Relaxed crystal structures

Sc2WO6 (P42/mnm), relaxed in HSE06:
{"group": "P4_2/mnm", "cell": {"a": 4.748, "c": 9.316}, "sites": [["Sc", "4e", 0, 0, 0.3337], ["W", "2a", 0, 0, 0], ["O", "4f", 0.287, 0.287, 0], ["O", "8j", 0.3109, 0.3109, 0.3474]]}

Lu2WO6 (P42/mnm), relaxed in HSE06:
{"group": "P4_2/mnm", "cell": {"a": 4.901, "c": 9.726}, "sites": [["Lu", "4e", 0, 0, 0.3331], ["W", "2a", 0, 0, 0], ["O", "4f", 0.2773, 0.2773, 0], ["O", "8j", 0.315, 0.315, 0.3537]]}
